Relaxed structures from a DFT study of one HF molecule in hydrogenated amorphous silicon carbonitride (SiCN:H) with 21% H (modelled as Si46N32C26H28)

They can include metastable forms, forms that only their symmetry keeps from distorting, and reference structures, such as a clean host or a free molecule. Many lattices were held, and may come from another functional. Learned potentials proposed many of the starting structures, and made any amorphous part.

A cell of the film with one added HF (26 C, 1 F, 29 H, 32 N and 46 Si atoms), relaxed in r2SCAN+rVV10:
134
Lattice="11.2932 -0.0652 0.0186 -0.0687 11.1147 0.2766 0.0202 0.2723 11.0325" pbc="T T T"
N 8.827 1.559 0.2
C 5.49 1.429 0.422
Si 1.47 2.756 0.482
N 8.237 5.795 0.45
N 2.675 10.984 0.53
Si 6.944 9.146 0.622
C 5.256 9.82 0.725
Si 9.902 2.853 0.804
C 4.574 4.484 0.85
Si 2.944 5.455 0.909
N 11.085 10.865 0.901
H 10.828 7.31 0.988
N 11.195 6.385 1.207
Si 4.337 8.231 1.162
H 9.194 8.953 1.302
C 8.533 9.837 1.328
C 6.004 7.326 1.411
N 0.108 2.325 1.5
Si 4.58 2.723 1.499
C 2.823 2.248 1.58
Si 5.736 0.115 1.763
Si 2.798 0.45 1.923
Si 5.654 5.38 1.951
H 10.599 4.264 2.145
Si 8.386 5.349 2.133
Si 0.023 0.682 2.168
C 9.59 3.915 2.299
N 7.001 4.391 2.402
H 2.492 2.745 2.502
N 7.064 0.38 2.674
N 3.538 8.318 2.721
C 2.27 5.759 2.82
Si 0.405 6.246 2.811
N 1.445 0.115 2.932
Si 8.439 10.723 3.033
N 8.069 6.854 3.071
C 4.209 11.114 3.127
C 5.065 2.739 3.338
Si 6.344 7.344 3.278
C 9.934 0.745 3.365
H 11.22 4.928 3.376
C 5.062 5.983 3.536
Si 9.784 2.626 3.687
Si 6.845 3.216 3.676
Si 3.489 6.878 3.683
H 1.763 3.206 3.938
Si 4.131 9.467 3.854
C 10.763 7.323 4.058
H 11.215 8.324 4.132
N 5.8 8.803 4.113
Si 4.611 1.145 4.28
Si 4.814 4.337 4.348
Si 2.18 4.569 4.304
N 8.22 2.566 4.361
Si 8.899 7.634 4.363
C 8.586 9.56 4.609
Si 1.793 11.042 4.914
N 6.283 4.084 5.088
N 2.865 9.657 5.081
Si 6.77 9.776 5.209
C 5.929 0.274 5.338
C 3.018 1.233 5.301
H 2.622 2.236 5.428
N 10.534 3.032 5.369
N 3.544 4.477 5.443
N 1.073 5.22 5.355
Si 9.712 10.98 5.361
H 6.746 0.977 5.514
N 3.452 7.154 5.469
Si 0.064 6.6 5.598
N 7.914 6.809 5.636
H 0.279 0.972 5.986
Si 8.9 2.657 5.968
Si 7.057 5.28 5.971
C 0.215 11.019 5.967
H 3.27 0.888 6.316
H 5.894 3.175 6.27
H 7.586 7.512 6.309
Si 2.613 8.446 6.284
N 8.936 0.879 6.406
Si 0.265 4.131 6.408
N 8.213 4.149 6.541
Si 3.89 5.851 6.563
C 0.882 7.904 6.584
H 6.756 9.126 6.556
H 5.418 11.229 6.611
H 0.118 8.656 6.799
H 0.387 10.497 6.915
F 5.572 2.599 7.041
N 5.687 5.78 7.012
C 10.694 5.568 7.106
Si 9.244 4.743 7.719
Si 0.82 6.585 7.877
N 1.166 3.627 7.951
H 6.864 7.836 8.035
Si 8.867 1.069 8.138
C 2.684 6.032 8.09
C 3.182 8.856 8.089
H 4.282 8.893 8.187
C 9.665 2.81 8.269
Si 6.614 6.423 8.328
H 2.842 9.879 8.308
H 6.519 1.325 8.422
H 4.546 3.347 8.385
N 8.21 5.697 8.701
N 7.34 1.217 9.022
Si 2.511 4.433 8.974
H 4.323 0.383 9.141
H 8.975 2.969 9.103
Si 11.272 3.046 9.146
N 4.163 3.815 9.219
H 10.434 10.603 9.194
Si 2.578 7.534 9.354
N 9.599 11.088 9.515
C 0.675 7.206 9.573
H 8.132 8.797 9.614
H 1.052 10.638 9.608
H 0.003 8.067 9.681
N 5.899 6.2 9.857
N 1.049 2.085 10.086
Si 5.406 4.548 10.227
Si 8.433 4.911 10.225
N 7.028 3.795 10.319
N 7.415 8.534 10.278
C 10.292 4.333 10.403
Si 1.211 0.407 10.518
Si 4.418 0.344 10.621
Si 7.174 2.09 10.553
H 4.354 6.992 10.55
C 1.787 4.748 10.825
Si 0.242 5.805 10.763
Si 6.961 7.053 10.955
C 3.423 7.373 11.023
Si 9.496 11.328 11.263

A cell of the film with one added HF (26 C, 1 F, 29 H, 32 N and 46 Si atoms), relaxed in r2SCAN+rVV10:
134
Lattice="11.2932 -0.0652 0.0186 -0.0687 11.1147 0.2766 0.0202 0.2723 11.0325" pbc="T T T"
N 8.849 1.573 0.212
N 8.253 5.853 0.425
C 5.581 1.415 0.529
Si 1.494 2.769 0.489
Si 6.949 9.159 0.585
N 2.704 11.007 0.556
Si 9.921 2.886 0.8
C 4.57 4.487 0.836
C 5.265 9.832 0.768
Si 2.945 5.459 0.906
N 11.115 10.888 0.911
H 10.898 7.326 0.995
N 11.22 6.385 1.208
Si 4.329 8.245 1.175
H 9.21 8.966 1.203
C 8.558 9.854 1.25
C 6.013 7.357 1.402
N 0.124 2.36 1.509
Si 4.608 2.743 1.532
C 2.848 2.263 1.59
Si 5.744 0.055 1.849
Si 2.811 0.47 1.949
Si 5.644 5.416 1.918
H 10.583 4.302 2.135
Si 8.369 5.384 2.11
Si 0.045 0.71 2.165
C 9.575 3.948 2.279
N 6.99 4.404 2.301
H 2.522 2.774 2.506
N 3.504 8.348 2.724
C 2.271 5.751 2.82
Si 0.412 6.215 2.813
N 1.452 0.141 2.949
Si 8.566 10.627 2.992
N 8.032 6.849 3.111
C 4.205 11.135 3.185
N 6.961 11.084 3.202
C 9.937 0.759 3.335
Si 6.317 7.367 3.292
C 5.079 2.773 3.36
H 11.257 4.877 3.36
C 5.026 6.018 3.487
Si 9.781 2.641 3.644
Si 6.852 3.305 3.639
Si 3.462 6.893 3.668
H 1.798 3.203 3.932
Si 4.097 9.466 3.893
C 10.766 7.274 4.052
H 11.222 8.273 4.121
N 5.759 8.801 4.157
Si 4.567 1.217 4.32
N 8.192 2.546 4.276
Si 2.207 4.564 4.31
Si 4.851 4.389 4.354
Si 8.907 7.61 4.39
C 8.687 9.537 4.546
N 6.378 4.263 4.944
Si 6.801 10.054 4.851
Si 1.769 11.052 4.935
N 2.828 9.663 5.105
C 2.965 1.269 5.324
N 10.494 3.038 5.334
C 5.84 0.334 5.397
H 2.521 2.251 5.446
N 1.084 5.19 5.361
Si 9.718 10.976 5.356
N 3.58 4.472 5.452
N 3.43 7.152 5.463
Si 0.05 6.56 5.6
N 8.021 6.783 5.701
H 6.597 1.031 5.772
Si 8.838 2.638 5.877
Si 7.095 5.274 6.001
C 0.199 11.025 5.985
H 0.275 0.96 6.057
H 3.217 0.93 6.343
Si 2.579 8.432 6.29
N 8.905 0.909 6.38
Si 0.257 4.101 6.395
H 6.907 9.391 6.371
H 8.03 7.368 6.542
N 8.167 4.055 6.593
Si 3.899 5.854 6.56
C 0.855 7.873 6.587
H 5.264 11.05 6.565
H 0.074 8.605 6.816
H 0.342 10.448 6.904
N 5.686 5.739 7.019
H 7.805 9.368 6.983
C 10.68 5.515 7.107
F 8.697 9.261 7.584
Si 9.235 4.662 7.742
N 1.184 3.599 7.94
Si 0.807 6.551 7.875
H 6.788 7.828 8.002
Si 8.884 1.089 8.122
C 2.692 6.021 8.09
C 3.164 8.847 8.086
H 4.267 8.877 8.167
C 9.679 2.791 8.343
Si 6.594 6.417 8.319
H 2.829 9.871 8.308
H 4.56 3.378 8.358
H 6.477 1.092 8.509
N 8.198 5.688 8.675
N 7.342 1.232 9.028
Si 2.517 4.422 8.967
Si 0.011 3.1 9.134
H 10.034 10.286 9.138
H 4.391 0.449 9.202
H 9.069 2.904 9.24
N 4.185 3.79 9.217
Si 2.57 7.528 9.351
H 7.952 8.825 9.434
N 9.689 11.169 9.506
C 0.673 7.197 9.565
H 1.104 10.631 9.622
H -0.009 8.052 9.655
N 5.892 6.203 9.854
N 1.086 2.093 10.102
Si 5.422 4.553 10.23
Si 8.441 4.943 10.217
N 7.369 8.561 10.224
N 7.041 3.807 10.325
C 10.305 4.355 10.402
Si 1.237 0.41 10.517
Si 7.202 2.105 10.562
H 4.351 7.007 10.553
Si 4.451 0.366 10.684
C 1.8 4.751 10.815
Si 0.252 5.809 10.761
Si 6.951 7.082 10.929
Si 9.612 0.241 10.954
C 3.42 7.385 11.027

A cell of the film with one added HF (26 C, 1 F, 29 H, 32 N and 46 Si atoms), relaxed in r2SCAN+rVV10:
134
Lattice="11.2932 -0.0652 0.0186 -0.0687 11.1147 0.2766 0.0202 0.2723 11.0325" pbc="T T T"
N 8.826 1.575 0.208
C 5.492 1.439 0.422
N 8.261 5.846 0.433
Si 1.457 2.774 0.523
N 2.679 11.003 0.509
Si 6.942 9.158 0.616
C 5.258 9.83 0.722
Si 9.899 2.867 0.814
C 4.562 4.496 0.837
Si 2.942 5.472 0.916
N 11.08 10.88 0.9
H 10.862 7.34 1.005
N 11.209 6.407 1.22
Si 4.338 8.246 1.16
H 9.199 8.957 1.277
C 8.536 9.839 1.318
C 6.007 7.343 1.402
N 0.097 2.344 1.549
Si 4.578 2.737 1.496
C 2.822 2.253 1.592
Si 5.737 0.113 1.757
Si 2.799 0.449 1.91
Si 5.645 5.399 1.93
H 10.592 4.294 2.13
Si 8.377 5.378 2.116
Si 0.02 0.674 2.167
C 9.584 3.947 2.289
N 6.999 4.401 2.315
H 2.506 2.73 2.529
N 7.06 0.35 2.68
N 3.533 8.334 2.716
C 2.267 5.767 2.827
Si 0.405 6.243 2.825
N 1.444 0.094 2.91
Si 8.442 10.708 3.032
N 8.051 6.856 3.093
C 4.211 11.117 3.113
C 5.08 2.76 3.322
Si 6.329 7.354 3.279
C 9.932 0.736 3.36
H 11.229 4.916 3.377
C 5.041 6.001 3.505
Si 9.798 2.625 3.646
Si 6.854 3.262 3.628
Si 3.482 6.891 3.675
H 1.776 3.216 3.929
Si 4.129 9.476 3.854
C 10.756 7.304 4.077
N 5.793 8.813 4.127
Si 4.618 1.169 4.241
H 11.212 8.302 4.16
N 8.218 2.563 4.295
Si 4.845 4.353 4.349
Si 2.204 4.57 4.307
Si 8.891 7.622 4.387
C 8.586 9.559 4.618
Si 1.794 11.042 4.894
N 6.358 4.191 4.968
N 2.859 9.654 5.08
C 3.021 1.247 5.226
Si 6.767 9.799 5.215
C 5.911 0.309 5.344
N 10.516 3.028 5.348
H 2.606 2.24 5.362
N 1.086 5.2 5.363
Si 9.716 10.981 5.356
N 3.572 4.467 5.45
N 3.449 7.148 5.471
H 6.716 1.02 5.552
Si 0.059 6.57 5.611
N 7.96 6.788 5.679
Si 8.856 2.644 5.891
H 0.288 0.969 5.984
Si 7.074 5.253 5.986
C 0.219 11.019 5.957
H 3.265 0.902 6.235
Si 2.606 8.441 6.283
N 8.927 0.901 6.398
Si 0.26 4.099 6.383
H 7.722 7.468 6.409
N 8.189 4.08 6.578
Si 3.901 5.844 6.562
C 0.875 7.881 6.59
H 6.753 9.162 6.568
H 5.364 11.234 6.597
H 0.111 8.634 6.808
H 0.403 10.497 6.902
N 5.692 5.749 7.022
C 10.704 5.509 7.127
Si 9.24 4.676 7.741
H 1.907 2.094 7.927
Si 0.815 6.569 7.887
F 2.361 1.208 8.002
N 1.199 3.532 7.95
H 6.867 7.827 8.019
Si 8.876 1.087 8.136
C 2.681 6.022 8.099
C 3.171 8.858 8.085
H 4.272 8.898 8.182
C 9.666 2.797 8.347
Si 6.62 6.416 8.323
H 2.826 9.883 8.296
H 4.527 3.323 8.398
H 6.488 0.959 8.556
N 8.214 5.686 8.687
N 7.346 1.232 9.033
Si 2.526 4.449 9.012
H 4.394 0.362 9.136
H 9.031 2.919 9.228
Si 11.261 3.065 9.195
N 4.177 3.809 9.227
H 10.459 10.637 9.199
Si 2.572 7.545 9.354
N 9.597 11.085 9.505
C 0.67 7.214 9.575
H 8.144 8.819 9.618
H 1.004 10.625 9.634
H -0.003 8.076 9.67
N 5.905 6.212 9.854
N 1.007 2.114 10.146
Si 5.423 4.561 10.235
Si 8.44 4.938 10.227
N 7.038 3.813 10.329
N 7.399 8.562 10.253
C 10.301 4.361 10.417
Si 1.206 0.42 10.509
H 4.349 7.004 10.549
Si 4.424 0.351 10.615
Si 7.17 2.107 10.56
C 1.785 4.76 10.839
Si 0.243 5.828 10.777
Si 6.963 7.08 10.943
Si 9.561 0.223 10.979
C 3.42 7.387 11.023

A cell of the film with one added HF (26 C, 1 F, 29 H, 32 N and 46 Si atoms), relaxed in r2SCAN+rVV10:
134
Lattice="11.2932 -0.0652 0.0186 -0.0687 11.1147 0.2766 0.0202 0.2723 11.0325" pbc="T T T"
N 8.877 1.605 0.184
C 5.544 1.48 0.416
N 8.305 5.88 0.426
Si 1.524 2.792 0.487
N 2.724 11.023 0.533
Si 6.989 9.196 0.606
C 5.301 9.87 0.72
Si 9.953 2.898 0.793
C 4.615 4.521 0.826
Si 2.991 5.493 0.899
N 11.133 10.904 0.898
H 10.926 7.361 0.982
N -0.03 6.492 1.184
Si 4.381 8.28 1.155
H 9.24 8.985 1.28
C 8.582 9.871 1.315
C 6.051 7.379 1.4
N 0.155 2.366 1.5
Si 4.629 2.77 1.498
C 2.875 2.287 1.583
Si 5.786 0.156 1.761
Si 2.848 0.489 1.925
Si 5.693 5.428 1.92
H 10.643 4.315 2.123
Si 8.426 5.401 2.11
Si 0.072 0.715 2.163
C 9.635 3.966 2.279
N 7.045 4.421 2.301
H 2.547 2.782 2.507
N 7.113 0.398 2.674
N 3.576 8.369 2.711
C 2.314 5.789 2.816
Si 0.452 6.27 2.811
N 1.494 0.154 2.931
Si 8.489 10.744 3.028
N 8.094 6.876 3.09
C 4.26 11.158 3.129
C 5.122 2.788 3.332
Si 6.375 7.384 3.273
C 9.982 0.773 3.355
H -0.022 5.013 3.351
C 5.085 6.031 3.492
Si 6.9 3.292 3.625
Si 9.84 2.661 3.655
Si 3.526 6.92 3.661
H 1.833 3.235 3.935
Si 4.176 9.507 3.853
C 10.805 7.338 4.058
H -0.032 8.402 4.12
N 5.841 8.844 4.121
Si 4.663 1.2 4.272
N 8.262 2.599 4.302
Si 4.895 4.39 4.344
Si 2.25 4.597 4.302
Si 8.941 7.651 4.378
C 8.633 9.59 4.608
Si 1.837 11.075 4.914
N 6.413 4.239 4.953
N 2.907 9.689 5.08
Si 6.819 9.818 5.219
C 3.065 1.273 5.298
C 5.967 0.333 5.354
H 2.653 2.269 5.426
N 10.556 3.068 5.354
N 3.62 4.497 5.443
N 1.131 5.233 5.353
Si 9.761 11.01 5.354
N 3.499 7.18 5.455
H 6.776 1.041 5.555
Si 0.103 6.607 5.597
N 8.016 6.815 5.673
Si 8.901 2.674 5.899
H 0.329 0.991 6.017
Si 7.124 5.287 5.986
C 0.26 11.047 5.97
H 5.501 0.14 6.335
H 3.308 0.921 6.314
Si 2.651 8.466 6.273
N 8.969 0.926 6.393
Si 0.317 4.14 6.394
H 7.867 7.475 6.443
Si 3.939 5.876 6.549
N 8.208 4.095 6.611
C 0.925 7.912 6.576
H 6.803 9.178 6.567
H 0.154 8.648 6.811
H 0.422 10.495 6.903
N 5.732 5.772 7.013
C 10.737 5.554 7.105
Si 9.3 4.688 7.734
N 1.235 3.636 7.938
Si 0.865 6.598 7.871
H 6.857 7.876 8.014
Si 8.924 1.115 8.128
C 2.741 6.054 8.08
C 3.226 8.88 8.075
F 9.424 8.109 8.209
H 4.327 8.925 8.166
C 9.73 2.821 8.335
H 4.604 3.409 8.348
Si 6.62 6.466 8.311
H 2.878 9.901 8.295
H 9.093 7.188 8.42
H 6.524 1.075 8.499
N 8.302 5.798 8.672
N 7.383 1.281 9.006
Si 2.564 4.459 8.962
H 4.369 0.432 9.142
Si 0.06 3.136 9.13
H 9.12 2.931 9.234
N 4.232 3.838 9.2
H 10.29 10.428 9.163
Si 2.631 7.56 9.342
N 9.653 11.139 9.512
C 0.739 7.232 9.565
H 8.155 8.828 9.573
H 1.107 10.671 9.604
H 0.063 8.089 9.653
N 5.949 6.239 9.849
N 1.118 2.119 10.095
Si 5.467 4.587 10.218
Si 8.502 4.98 10.219
N 7.43 8.595 10.245
N 7.099 3.857 10.28
C 10.354 4.388 10.398
Si 1.257 0.435 10.512
Si 7.223 2.145 10.536
Si 4.461 0.392 10.626
H 4.404 7.033 10.55
C 1.844 4.777 10.814
Si 0.306 5.846 10.759
Si 7.002 7.116 10.942
Si 9.613 0.25 10.974
C 3.472 7.413 11.016

A cell of the film with one added HF (26 C, 1 F, 29 H, 32 N and 46 Si atoms), relaxed in r2SCAN+rVV10:
134
Lattice="11.2786 -0.0256 -0.1867 -0.0251 11.1966 0.0234 -0.1869 0.023 10.8884" pbc="T T T"
N 6.583 1.047 0.197
Si 1.898 2.66 0.22
H 0.138 6.125 0.205
Si 4.715 0.857 0.312
Si 3.646 5.741 0.267
Si 7.067 5.437 0.48
H 2.422 7.989 0.528
C 0.848 1.124 0.613
Si 0.452 4.722 0.58
C 3.467 7.68 0.687
H 1.541 0.31 0.897
Si 9.1 2.967 0.912
N 7.673 3.902 1.003
H 5.178 4.138 1.043
C 2.3 4.427 1.014
Si 6.953 8.326 1.031
N 7.68 9.933 1.004
C 5.256 5.244 1.113
N 10.444 4.019 1.387
N 7.787 6.824 1.409
H 10.544 10.354 1.37
Si 10.736 0.616 1.597
H 4.543 0.958 1.768
H 7.118 3.611 1.805
Si 7.51 0.211 1.856
C 8.966 1.375 1.945
N 5.763 8.521 2.247
H 2.576 1.286 2.352
Si 4.042 8.219 2.401
Si 2.635 3.931 2.78
F 1.49 7.602 2.825
Si 10.494 4.498 3.045
Si 5.191 5.474 2.983
C 2.728 2.076 3.08
Si 8.121 6.404 3.093
H 9.452 8.988 3.292
N 9.847 6.078 3.389
N 3.425 9.611 3.375
C -0.039 1.029 3.493
N 6.943 5.122 3.477
N 4.201 6.888 3.469
H 3.658 1.884 3.609
Si 9.576 1.773 3.694
C 0.996 4.157 3.737
N 4.077 4.352 3.683
C 6.746 10.801 3.668
H 1.427 7.275 3.777
Si 6.56 8.851 3.761
N 9.327 3.491 3.886
Si 1.176 2.263 4.053
C 10.038 8.992 4.224
Si 4.774 10.44 4.294
H 7.074 2.729 4.462
C 7.618 7.517 4.479
Si 10.764 10.732 4.517
Si 7.776 4.013 4.58
Si 10.552 7.188 4.562
Si 2.557 9.65 4.992
H 5.52 2.953 5.118
N 0.892 6.827 5.136
Si 4.331 7.419 5.107
C 5.396 8.92 5.126
C 9.413 0.705 5.205
Si 1.181 5.106 5.289
Si 7.696 0.029 5.357
H 5.916 1.224 5.355
H 10.537 3.753 5.434
Si 4.202 4.64 5.41
C 3.644 11.171 5.532
Si 8.798 8.42 5.587
N 5.169 6.023 5.711
C 0.969 10.415 5.668
N 1.337 2.121 5.761
H 4.097 2.436 5.9
C 4.943 3.134 6.031
Si 6.825 6.391 5.965
Si 2.052 0.632 6.1
N 6.599 1.1 6.101
C 11.098 4.407 6.118
N 2.707 5.01 6.111
C 2.952 8.156 6.084
N 9.784 7.052 6.181
C 7.859 4.874 6.322
C 7.912 9.757 6.526
Si 6.238 9.024 6.709
Si 9.675 5.365 6.808
Si 1.439 7.441 6.785
H 3.545 8.582 6.908
Si 9.779 1.009 7.029
Si 0.706 3.018 7.085
Si 5.905 2.179 7.273
N 6.695 7.47 7.333
Si 3.992 11.002 7.33
Si 0.629 10.245 7.545
H 8.45 1.264 7.553
N 5.087 9.764 7.698
N 10.757 2.185 7.779
N 0.657 8.579 7.811
N 10.267 10.71 7.803
C 2.181 0.172 7.931
Si 2.63 4.977 7.889
N 1.391 6.157 7.949
C 4.646 1.282 8.181
C 2.145 3.258 8.19
Si 8.683 10.023 8.211
Si 7.731 4.388 8.259
H -0.15 8.207 8.311
N 9.458 4.583 8.421
N 6.991 2.793 8.489
H 5.362 9.827 8.665
Si 2.973 1.707 8.753
H 4.35 6.373 8.927
H 1.12 6.517 8.86
H 5.146 0.788 9.012
Si 7.218 7.48 8.985
N 8.725 8.441 8.969
Si 10.21 3.165 9.105
H 1.604 3.556 9.099
H 3.465 8.605 9.117
H 5.991 5.691 9.241
N 7.634 11.08 9.233
H 4.541 4.643 9.32
C 3.813 5.468 9.254
C 7.063 5.676 9.483
Si 7.541 1.589 9.695
H 9.182 8.463 9.886
N 9.043 2.388 10.163
N 0.33 3.566 10.228
C 6.137 8.414 10.178
Si 4.285 8.748 10.338
H 0.365 0.895 10.465
N 3.187 1.856 10.498
Si 6.535 10.364 10.459
N 4.701 10.452 10.655

A cell of the film with one added HF (26 C, 1 F, 29 H, 32 N and 46 Si atoms), relaxed in r2SCAN+rVV10:
134
Lattice="11.2786 -0.0256 -0.1867 -0.0251 11.1966 0.0234 -0.1869 0.023 10.8884" pbc="T T T"
N 6.578 1.047 0.199
Si 1.893 2.65 0.227
H 0.139 6.119 0.224
Si 4.71 0.853 0.318
Si 3.652 5.731 0.275
Si 7.073 5.44 0.485
H 2.429 7.99 0.526
C 0.842 1.115 0.615
Si 0.452 4.715 0.585
C 3.466 7.666 0.711
H 1.529 0.293 0.892
Si 9.103 2.968 0.916
N 7.678 3.905 1.006
C 2.303 4.419 1.019
Si 6.967 8.327 1.031
N 7.678 9.938 1.007
H 5.192 4.135 1.057
C 5.263 5.242 1.124
N 10.45 4.011 1.398
N 7.798 6.825 1.412
H 10.536 10.352 1.392
Si 10.733 0.614 1.602
H 4.539 0.956 1.774
H 7.131 3.623 1.818
Si 7.506 0.216 1.858
C 8.961 1.379 1.948
N 5.776 8.511 2.253
H 2.568 1.286 2.357
Si 4.069 8.208 2.407
Si 2.639 3.929 2.787
Si 5.194 5.471 2.994
C 2.726 2.074 3.086
Si 10.504 4.506 3.052
Si 8.136 6.41 3.097
H 9.455 8.988 3.279
N 9.872 6.095 3.391
N 3.393 9.57 3.386
C -0.042 1.043 3.496
N 6.953 5.128 3.481
N 4.179 6.882 3.477
H 3.656 1.879 3.614
Si 9.572 1.784 3.693
C 1.006 4.17 3.747
N 4.082 4.346 3.692
C 6.736 10.802 3.667
Si 6.564 8.854 3.768
N 9.331 3.503 3.891
Si 1.175 2.273 4.059
C 10.042 9.002 4.209
Si 4.755 10.427 4.294
H 7.079 2.737 4.478
C 7.621 7.52 4.479
Si 10.757 10.744 4.51
Si 7.782 4.022 4.588
Si 10.601 7.211 4.559
Si 2.545 9.621 5.016
H 5.52 2.955 5.128
Si 4.32 7.414 5.119
C 5.39 8.915 5.125
C 9.402 0.712 5.2
N 0.91 6.854 5.177
Si 1.192 5.145 5.289
Si 7.686 0.032 5.355
H 5.903 1.223 5.359
H 10.546 3.769 5.433
Si 4.202 4.639 5.419
C 3.632 11.159 5.532
Si 8.802 8.423 5.576
N 5.175 6.021 5.707
C 0.956 10.408 5.667
N 1.336 2.117 5.765
H 4.095 2.436 5.904
C 4.94 3.134 6.039
Si 6.828 6.397 5.968
Si 2.046 0.625 6.095
N 6.587 1.097 6.104
C 11.109 4.42 6.119
N 2.713 5.018 6.128
C 2.969 8.157 6.135
N 9.792 7.073 6.185
C 7.866 4.884 6.325
C 7.908 9.759 6.519
Si 6.236 9.025 6.709
Si 9.682 5.374 6.809
Si 1.452 7.423 6.8
H 3.576 8.579 6.948
Si 9.77 1.018 7.021
Si 0.705 3.025 7.083
Si 5.9 2.178 7.28
N 6.687 7.472 7.337
Si 3.991 10.998 7.33
Si 0.617 10.259 7.536
H 8.443 1.268 7.552
N 5.088 9.765 7.702
N 10.753 2.188 7.775
H 10.923 8.217 7.757
N 10.259 10.714 7.786
C 2.176 0.156 7.931
Si 2.634 4.969 7.905
N 0.617 8.569 7.851
N 1.403 6.158 7.981
C 4.639 1.277 8.183
C 2.142 3.25 8.195
Si 8.676 10.027 8.21
Si 7.734 4.393 8.261
N 9.462 4.587 8.422
N 6.988 2.797 8.491
H 5.358 9.818 8.671
Si 2.966 1.698 8.758
H 4.357 6.361 8.935
H 1.089 6.484 8.891
N 8.729 8.441 8.948
H 5.137 0.778 9.012
Si 7.225 7.483 8.987
Si 10.21 3.166 9.106
H 1.598 3.545 9.103
H 3.459 8.595 9.137
H 5.997 5.697 9.245
N 7.628 11.083 9.233
H 4.555 4.634 9.332
C 3.824 5.455 9.265
H 0.718 8.577 9.427
C 7.069 5.679 9.487
Si 7.538 1.593 9.698
H 9.299 8.405 9.799
N 9.041 2.391 10.164
N 0.33 3.561 10.231
C 6.139 8.414 10.182
F 0.535 8.663 10.398
Si 4.283 8.742 10.358
H 0.356 0.886 10.468
N 3.182 1.847 10.501
Si 6.534 10.364 10.462
N 4.698 10.447 10.665

A cell of the film with one added HF (26 C, 1 F, 29 H, 32 N and 46 Si atoms), relaxed in r2SCAN+rVV10:
134
Lattice="11.2786 -0.0256 -0.1867 -0.0251 11.1966 0.0234 -0.1869 0.023 10.8884" pbc="T T T"
N 6.577 1.053 0.195
Si 1.9 2.642 0.225
H 0.192 6.097 0.151
Si 4.711 0.861 0.314
Si 3.649 5.735 0.266
Si 7.074 5.439 0.472
H 2.403 7.995 0.529
C 0.852 1.11 0.626
Si 0.468 4.708 0.566
F 10.137 7.807 0.629
C 3.446 7.679 0.703
H 1.54 0.294 0.919
Si 9.107 2.973 0.91
H 9.324 7.334 0.923
N 7.681 3.913 1.004
C 2.315 4.414 1.012
Si 6.942 8.346 1.028
N 7.66 9.944 1.008
H 5.205 4.164 1.057
C 5.269 5.272 1.121
N 10.449 4.032 1.382
N 7.844 6.848 1.403
H 10.531 10.354 1.389
Si 10.733 0.613 1.606
H 4.54 0.965 1.77
H 7.149 3.648 1.831
Si 7.502 0.224 1.858
C 8.961 1.385 1.947
N 5.768 8.485 2.259
H 2.574 1.282 2.362
Si 4.051 8.213 2.41
Si 2.64 3.925 2.781
Si 10.506 4.51 3.043
Si 5.185 5.484 2.995
C 2.727 2.073 3.088
Si 8.136 6.412 3.123
H 9.46 8.993 3.279
N 9.865 6.096 3.39
N 3.387 9.579 3.382
C -0.042 1.04 3.499
N 6.951 5.135 3.471
N 4.155 6.883 3.475
H 3.656 1.881 3.62
Si 9.574 1.784 3.695
C 1.006 4.169 3.738
N 4.087 4.345 3.68
C 6.732 10.8 3.665
Si 6.56 8.854 3.772
N 9.329 3.505 3.881
Si 1.176 2.272 4.058
C 10.043 9.002 4.212
Si 4.748 10.43 4.297
H 7.074 2.743 4.465
C 7.619 7.526 4.487
Si 10.759 10.741 4.519
Si 7.783 4.024 4.584
Si 10.602 7.212 4.56
Si 2.539 9.624 5.021
H 5.517 2.949 5.118
Si 4.308 7.414 5.119
C 5.382 8.914 5.122
C 9.403 0.711 5.204
N 0.91 6.852 5.167
Si 1.192 5.148 5.281
Si 7.689 0.03 5.355
H 5.904 1.221 5.357
H 10.548 3.765 5.427
Si 4.202 4.636 5.41
C 3.629 11.162 5.535
Si 8.811 8.423 5.584
N 5.175 6.019 5.69
C 0.957 10.41 5.679
N 1.338 2.121 5.762
H 4.094 2.436 5.903
C 4.941 3.132 6.031
Si 6.824 6.398 5.968
Si 2.041 0.628 6.103
N 6.593 1.101 6.099
C 11.11 4.418 6.111
N 2.714 5.016 6.116
C 2.959 8.154 6.128
N 9.788 7.063 6.175
C 7.865 4.885 6.323
C 7.906 9.757 6.518
Si 6.231 9.027 6.705
Si 9.689 5.378 6.804
Si 1.431 7.439 6.801
H 3.56 8.579 6.944
Si 9.775 1.014 7.027
Si 0.709 3.03 7.079
Si 5.903 2.181 7.273
N 6.671 7.471 7.335
Si 3.986 11.003 7.334
H 8.448 1.274 7.553
Si 0.62 10.243 7.558
N 5.088 9.771 7.701
N 10.759 2.188 7.77
N 0.659 8.581 7.836
N 10.258 10.715 7.804
C 2.177 0.174 7.935
Si 2.631 4.981 7.892
N 1.392 6.156 7.971
C 4.644 1.284 8.18
C 2.148 3.262 8.19
Si 8.676 10.022 8.208
Si 7.742 4.393 8.255
N 9.468 4.585 8.42
H -0.138 8.208 8.352
N 6.99 2.801 8.487
Si 2.97 1.71 8.75
H 5.369 9.833 8.665
H 4.359 6.374 8.929
H 1.135 6.514 8.888
H 5.142 0.789 9.012
Si 7.217 7.489 8.979
N 8.71 8.446 8.951
Si 10.216 3.16 9.101
H 1.606 3.556 9.099
H 3.451 8.607 9.127
H 6 5.694 9.246
N 7.625 11.085 9.23
H 4.551 4.644 9.322
C 3.822 5.469 9.257
C 7.074 5.683 9.482
Si 7.539 1.595 9.691
H 9.24 8.409 9.832
N 9.041 2.392 10.161
N 0.337 3.535 10.231
C 6.127 8.412 10.182
Si 4.273 8.754 10.346
H 0.374 0.876 10.477
N 3.186 1.851 10.496
Si 6.529 10.375 10.458
N 4.695 10.453 10.664
